Relaxed point defects in IrLa3O6 (R-3)

Each is one defect in a periodic cell, named by the atoms that it adds and removes. Nearby atoms may have rearranged, and its site needn't be the most stable one. Unless it was free, the lattice is the bulk crystal's, which may come from another functional.

La in place of one O atom (Ir6La19O35, charge +3), loosely relaxed in r2SCAN:
60
Lattice="5.1073 -8.8461 0 -5.1073 -8.8461 0 0 0 -10.2948" pbc="T T T"
La -1.402 -7.423 -10.292
Ir -4.972 -8.68 -10.145
O -1.292 -13.124 -9.66
O 1.784 -12.013 -9.582
O -0.621 -9.87 -9.595
O 0.736 -1.717 -9.368
O 3.298 -8.539 -9.301
La 1.572 -3.984 -8.741
Ir -0.075 -11.722 -8.577
La -0.968 -15.275 -8.486
La 3.621 -10.699 -8.468
La 1.039 -8.439 -8.452
La -2.705 -5.069 -8.468
La -2.679 -9.431 -8.223
O -1.221 -7.264 -7.981
O 1.83 -6.192 -7.843
O -0.721 -4.106 -7.784
O 0.4 -13.457 -7.483
O -1.918 -11.477 -7.521
O 1.235 -10.494 -7.435
Ir -0.05 -5.899 -6.91
O -0.638 -15.966 -6.258
O 3.846 -10.273 -6.172
O -3.257 -9.217 -6.072
O 0.615 -7.7 -6.007
O -1.928 -5.647 -5.981
O 1.112 -4.49 -5.894
La 0.788 -14.216 -5.28
La -2.587 -11.433 -5.198
La 1.63 -9.899 -5.18
Ir 5.061 -8.875 -5.152
La 2.449 -6.367 -5.055
La -0.913 -3.555 -5.02
La -1.579 -7.833 -4.94
O -1.234 -13.324 -4.428
O 1.801 -12.16 -4.409
O -0.733 -10.082 -4.399
O -3.904 -7.482 -4.186
O 3.269 -8.471 -4.064
O 0.533 -1.769 -4.082
Ir -0.055 -11.875 -3.507
O 1.736 -6.274 -2.788
O -0.625 -4.157 -2.766
O 0.57 -13.624 -2.583
O -1.955 -11.595 -2.592
O 1.158 -10.38 -2.586
O -1.279 -7.387 -2.598
La -3.781 -6.945 -2.065
La -0.874 -9.759 -1.763
La 2.675 -8.493 -1.768
La 0.738 -2.275 -1.795
Ir 0.016 -5.834 -1.748
La -1.73 -13.759 -1.603
La 2.408 -12.246 -1.641
O 3.757 -10.468 -1.089
O -3.157 -8.985 -0.867
O -0.678 -15.834 -0.798
O 1.167 -4.426 -0.733
O 0.726 -7.589 -0.646
O -1.886 -5.385 -0.62

La in place of one O atom (Ir6La19O35, charge -1), relaxed in r2SCAN:
60
Lattice="5.1073 -8.8461 0 -5.1073 -8.8461 0 0 0 -10.2948" pbc="T T T"
Ir -4.835 -8.713 -10.184
La -1.327 -7.386 -10.175
O -1.233 -13.093 -9.709
O 1.783 -11.961 -9.566
O -0.526 -9.798 -9.593
O 0.801 -1.782 -9.403
O 3.45 -8.528 -9.339
La 1.613 -4.221 -8.667
Ir -0.061 -11.675 -8.565
La -0.645 -15.28 -8.541
La 3.66 -10.706 -8.519
La 1.215 -8.278 -8.495
La -2.574 -9.584 -8.262
La -2.781 -5.037 -8.33
O -1.646 -7.304 -7.86
O 2.429 -6.308 -7.933
O -0.832 -4.071 -7.829
O -1.891 -11.604 -7.471
O 1.253 -10.416 -7.454
O 0.365 -13.314 -7.357
Ir -0.262 -5.936 -7.117
O -0.535 -16.044 -6.26
O 3.82 -10.338 -6.198
O 0.43 -7.759 -6.238
O -3.279 -9.349 -6.106
O 1.031 -4.576 -6.117
O -2.38 -5.564 -5.657
La 2.337 -6.533 -5.295
La 1.563 -9.92 -5.162
Ir -0.051 -0.111 -5.164
La 0.536 -14.151 -5.123
La -2.566 -11.576 -5.143
La -1.762 -7.779 -5.117
La -0.989 -3.659 -5.054
O -1.711 -13.697 -4.471
O -0.753 -10.011 -4.366
O 1.834 -12.014 -4.254
O 3.264 -8.52 -4.126
O -3.994 -7.572 -4.1
O 0.512 -1.888 -4.112
Ir -0.094 -11.816 -3.478
O 1.675 -6.314 -2.794
O -0.681 -4.165 -2.774
O 0.53 -13.618 -2.612
O -2.021 -11.584 -2.611
O -1.23 -7.339 -2.633
O 1.403 -9.905 -2.18
La -3.609 -6.859 -2.052
La -0.77 -9.665 -1.859
La 2.845 -8.362 -1.761
La 0.767 -2.295 -1.792
La -1.747 -13.745 -1.724
La 2.326 -12.093 -1.656
Ir 0.007 -5.808 -1.732
O 3.837 -10.5 -1.043
O -3.026 -8.982 -0.886
O -0.446 -15.754 -0.745
O 1.191 -4.418 -0.731
O -1.995 -5.386 -0.62
O 0.819 -7.416 -0.534

La in place of one O atom (Ir6La19O35, charge +2, atomic moments summing to 1 μB), loosely relaxed in r2SCAN:
60
Lattice="5.1073 -8.8461 0 -5.1073 -8.8461 0 0 0 -10.2948" pbc="T T T"
Ir -4.943 -8.704 -10.177
La -1.361 -7.385 -10.225
O -1.256 -13.12 -9.668
O 1.809 -12.035 -9.554
O -0.571 -9.843 -9.616
O 0.75 -1.747 -9.394
O 3.339 -8.556 -9.327
La 1.604 -4.064 -8.695
Ir -0.057 -11.705 -8.576
La -0.818 -15.301 -8.522
La 3.636 -10.711 -8.475
La 1.113 -8.357 -8.449
La -2.72 -5.093 -8.359
La -2.632 -9.498 -8.271
O -1.295 -7.317 -7.893
O 2.143 -6.239 -7.939
O -0.754 -4.099 -7.768
O -1.899 -11.508 -7.506
O 1.247 -10.443 -7.462
O 0.393 -13.397 -7.426
Ir -0.062 -5.903 -6.926
O -0.625 -15.991 -6.249
O 3.831 -10.31 -6.166
O -3.277 -9.227 -6.113
O 0.648 -7.709 -6.037
O 1.131 -4.477 -5.953
O -2.209 -5.598 -5.903
La 0.698 -14.213 -5.211
La -2.625 -11.413 -5.186
La 1.611 -9.9 -5.189
Ir 5.049 -8.898 -5.154
La 2.436 -6.365 -5.111
La -1.626 -7.779 -5.038
La -0.952 -3.614 -5.034
O -1.319 -13.289 -4.352
O 1.763 -12.141 -4.392
O -0.758 -10.064 -4.397
O -3.923 -7.526 -4.157
O 3.255 -8.475 -4.083
O 0.502 -1.799 -4.077
Ir -0.085 -11.849 -3.476
O 1.727 -6.271 -2.811
O -0.647 -4.16 -2.766
O 0.551 -13.606 -2.555
O 1.151 -10.362 -2.579
O -1.272 -7.361 -2.636
O -1.973 -11.554 -2.545
La -3.73 -6.936 -2.056
La -0.886 -9.671 -1.796
La 2.693 -8.493 -1.792
Ir 0.008 -5.836 -1.76
La 0.732 -2.296 -1.783
La -1.746 -13.756 -1.611
La 2.388 -12.234 -1.618
O 3.746 -10.474 -1.1
O -3.108 -8.978 -0.857
O -0.654 -15.849 -0.834
O 0.739 -7.575 -0.666
O -1.918 -5.412 -0.659
O 1.162 -4.439 -0.719

Ir in place of one O atom (Ir7La18O35, charge +1), loosely relaxed in r2SCAN:
60
Lattice="5.1073 -8.8461 0 -5.1073 -8.8461 0 0 0 -10.2948" pbc="T T T"
Ir 0.008 -17.653 -10.259
O -1.269 -12.873 -9.869
O -0.617 -9.99 -9.58
O 1.876 -12.142 -9.541
O -3.856 -7.322 -9.442
O 0.681 -1.731 -9.311
O 3.381 -8.453 -9.122
La -0.712 -14.907 -8.894
La 0.889 -8.306 -8.667
La -2.383 -5.509 -8.709
La 1.612 -3.964 -8.695
Ir -0.003 -11.744 -8.591
La -2.65 -9.267 -8.431
La 3.526 -10.813 -8.348
O -1.14 -7.419 -7.783
O 1.999 -6.261 -7.766
O -0.622 -4.191 -7.846
O 0.649 -13.531 -7.554
O -1.867 -11.429 -7.577
O 1.232 -10.419 -7.492
Ir 3.77 -7.922 -7.051
Ir 0.039 -5.942 -6.854
O -3.357 -9.272 -6.16
O 3.912 -10.524 -5.986
O -1.836 -5.665 -5.939
O 1.19 -4.48 -5.905
O 0.624 -7.636 -5.806
La 0.894 -14.093 -5.314
La 1.654 -9.856 -5.25
Ir 5.013 -8.848 -5.256
La -2.515 -11.404 -5.244
La -1.649 -7.898 -5.024
La 2.447 -6.326 -4.989
La -0.836 -3.67 -4.857
O -1.175 -13.305 -4.37
O 1.837 -12.113 -4.391
O -0.677 -10.068 -4.435
O -4.063 -7.39 -4.287
O 3.392 -8.516 -4.018
O 0.704 -2.011 -3.988
Ir -0.007 -11.798 -3.445
O -1.318 -7.334 -2.765
O 1.753 -6.298 -2.774
O -0.704 -4.139 -2.59
O 0.669 -13.535 -2.462
O -1.869 -11.485 -2.512
O 1.148 -10.316 -2.504
La -3.524 -6.887 -1.87
La 2.59 -8.426 -1.832
La 0.835 -2.388 -1.755
La -1.696 -13.701 -1.747
Ir -0.055 -5.935 -1.679
La -0.912 -9.436 -1.569
La 2.42 -12.186 -1.504
O -0.714 -15.912 -0.954
O -3.305 -9.119 -1.008
O 3.866 -10.265 -0.83
O 0.61 -7.718 -0.664
O -1.892 -5.562 -0.673
O 1.201 -4.57 -0.643

Ir in place of one O atom (Ir7La18O35, charge -3), loosely relaxed in r2SCAN:
60
Lattice="5.1073 -8.8461 0 -5.1073 -8.8461 0 0 0 -10.2948" pbc="T T T"
O -1.188 -12.949 -9.769
O 1.947 -12.067 -9.567
O -0.677 -9.913 -9.577
O 3.182 -8.546 -9.567
O -3.933 -7.283 -9.609
La -0.892 -15.191 -8.849
O 0.827 -2.042 -8.824
La 0.887 -8.325 -8.664
La -2.502 -5.461 -8.71
Ir 0.056 -11.684 -8.597
La 1.713 -4.028 -8.611
La 3.656 -10.71 -8.4
La -2.749 -9.243 -8.435
O -1.215 -7.393 -7.775
O 1.733 -6.266 -7.83
O -0.699 -4.23 -7.825
O 0.661 -13.422 -7.618
O -1.731 -11.397 -7.506
O 1.337 -10.363 -7.473
Ir -0.518 -16.324 -6.759
Ir -0.051 -5.944 -6.831
O -3.191 -9.319 -6.054
O 3.962 -10.488 -6.007
O -1.911 -5.651 -5.88
O 1.198 -4.48 -5.929
O 0.66 -7.677 -5.849
La 0.852 -14.138 -5.37
La -2.46 -11.39 -5.248
La 1.728 -9.838 -5.219
La 2.503 -6.359 -5.107
La -1.629 -7.863 -4.983
Ir 0.062 -0.144 -5.022
La -0.838 -3.67 -4.914
O -0.602 -10.023 -4.496
O -1.162 -13.262 -4.379
O 1.876 -12.094 -4.41
O -3.936 -7.421 -4.115
O 3.362 -8.491 -4.022
O 0.699 -2.049 -3.958
Ir 0.037 -11.735 -3.476
O 1.718 -6.246 -2.854
O -1.326 -7.283 -2.731
O -1.809 -11.3 -2.583
O -0.699 -4.139 -2.645
O 0.663 -13.458 -2.463
O 1.184 -10.269 -2.509
La -1.779 -13.545 -1.776
La -3.694 -6.883 -1.796
La 2.702 -8.308 -1.742
Ir -0.064 -5.9 -1.691
La 0.86 -2.361 -1.722
La -0.878 -9.334 -1.556
La 2.443 -12.176 -1.532
O -0.947 -15.399 -1.075
O 3.953 -10.423 -0.887
O -3.193 -9.189 -0.911
O 0.622 -7.648 -0.655
O -1.916 -5.544 -0.676
O 1.155 -4.517 -0.613
Ir 0.013 -0.043 -0.109

One Ir vacancy (Ir15La48O96, charge -3), relaxed in r2SCAN:
159
Lattice="10.2146 5.8974 6.8632 -10.2146 5.8974 6.8632 0 -11.7948 6.8632" pbc="T T T"
Ir 0 -5.897 3.432
Ir -5.107 2.949 3.432
Ir 5.107 2.949 3.432
O -1.224 -1.401 4.027
O 1.825 -0.36 4.027
O -0.601 1.76 4.026
O 1.176 -4.424 4.369
O -4.419 1.193 4.368
O 3.243 3.231 4.368
La 2.637 -2.522 4.941
La -3.503 -1.024 4.941
La 0.865 3.545 4.94
Ir 0 0 5.076
La -0.878 -3.478 5.193
La 3.45 0.979 5.193
La -2.572 2.499 5.193
O -3.256 -3.219 5.895
O 4.417 -1.21 5.894
O -1.16 4.43 5.894
O 0.638 -1.771 6.129
O -1.853 0.333 6.128
O 1.215 1.438 6.129
Ir -5.107 -2.948 6.864
Ir 5.108 -2.949 6.863
Ir 0 5.897 6.864
O -1.242 -7.291 7.545
O 1.838 -6.2 7.526
O -0.624 -4.081 7.498
O -6.288 1.508 7.526
O 3.846 1.5 7.499
O -3.222 2.581 7.499
O 6.936 2.571 7.546
O -5.694 4.722 7.546
O 4.45 4.692 7.526
O -4.421 -4.684 7.842
O 3.257 -2.669 7.824
O -3.94 -1.485 7.824
O 6.268 -1.487 7.842
O 0.683 4.155 7.824
O -1.846 6.171 7.842
O 1.297 -10.138 7.87
O -9.428 3.945 7.871
O 8.132 6.193 7.871
La 0.88 -2.37 8.403
La -2.492 0.424 8.402
La 1.613 1.947 8.403
La -0.843 -9.548 8.495
La 2.635 -8.367 8.476
La -3.467 -6.921 8.469
La 7.727 0.459 8.47
La -8.563 1.901 8.477
La 8.691 4.044 8.496
La -7.848 5.505 8.496
La -4.261 6.463 8.47
La 5.928 6.465 8.476
Ir -0.008 -5.868 8.559
Ir -5.078 2.941 8.56
Ir 5.086 2.927 8.56
La 3.496 -4.885 8.7
La -2.6 -3.373 8.697
La -5.981 -0.585 8.7
La 4.222 -0.565 8.697
La -1.621 3.937 8.697
La 2.483 5.471 8.7
O -3.272 -9.137 9.298
O -1.156 -1.459 9.313
O 1.842 -0.272 9.313
O -0.684 1.73 9.312
O 9.549 1.735 9.299
O -6.277 7.402 9.299
O 4.472 -7.047 9.394
O -8.339 -0.35 9.394
O 3.866 7.397 9.394
O 0.584 -7.619 9.596
O -1.839 -5.51 9.618
O 1.232 -4.443 9.6
O -4.463 1.155 9.6
O 5.691 1.162 9.618
O -6.89 3.304 9.596
O 3.232 3.288 9.601
O -3.852 4.348 9.618
O 6.306 4.316 9.596
Ir 0 -0.001 10.294
O -6.306 -4.316 10.994
O 3.852 -4.348 10.972
O -3.232 -3.288 10.989
O 6.89 -3.303 10.994
O -5.691 -1.162 10.972
O 4.463 -1.155 10.99
O -1.232 4.443 10.99
O 1.839 5.51 10.972
O -0.584 7.619 10.995
O -3.866 -7.397 11.196
O 8.338 0.35 11.196
O -4.472 7.047 11.197
O 6.277 -7.402 11.291
O -9.549 -1.735 11.292
O 0.686 -1.731 11.277
O -1.842 0.27 11.275
O 1.157 1.458 11.275
O 3.272 9.137 11.292
La -2.483 -5.471 11.89
La 1.621 -3.939 11.893
La -4.221 0.565 11.893
La 5.979 0.586 11.891
La 2.6 3.373 11.893
La -3.496 4.885 11.891
Ir -5.085 -2.927 12.03
Ir 5.077 -2.941 12.03
Ir 0.008 5.867 12.031
La -5.928 -6.465 12.114
La 4.261 -6.462 12.121
La 7.848 -5.504 12.094
La -8.69 -4.044 12.095
La 8.562 -1.901 12.113
La -7.727 -0.458 12.121
La 3.467 6.921 12.121
La -2.635 8.367 12.115
La 0.843 9.548 12.095
La -1.612 -1.948 12.187
La 2.493 -0.422 12.188
La -0.88 2.366 12.182
O -8.131 -6.192 12.72
O 1.847 -6.171 12.749
O 9.428 -3.945 12.72
O -6.268 1.487 12.748
O 4.421 4.685 12.749
O -1.297 10.139 12.72
O -0.683 -4.156 12.766
O 3.941 1.486 12.767
O -3.256 2.669 12.767
O 5.694 -4.721 13.044
O -6.936 -2.57 13.044
O 1.242 7.291 13.045
O -4.45 -4.692 13.064
O 3.222 -2.581 13.091
O -3.846 -1.5 13.091
O 6.288 -1.508 13.064
O 0.623 4.079 13.09
O -1.838 6.2 13.065
O -1.215 -1.438 14.461
O 1.852 -0.333 14.461
O -0.638 1.77 14.459
O 1.16 -4.43 14.697
O -4.417 1.21 14.696
O 3.256 3.22 14.696
La 2.573 -2.498 15.397
La -3.451 -0.978 15.397
La 0.877 3.478 15.396
Ir 0 0.001 15.514
La -0.865 -3.545 15.65
La 3.503 1.024 15.649
La -2.638 2.522 15.65
O -3.243 -3.231 16.222
O 4.42 -1.192 16.222
O -1.177 4.424 16.222
O 0.601 -1.76 16.564
O -1.825 0.36 16.564
O 1.224 1.402 16.563
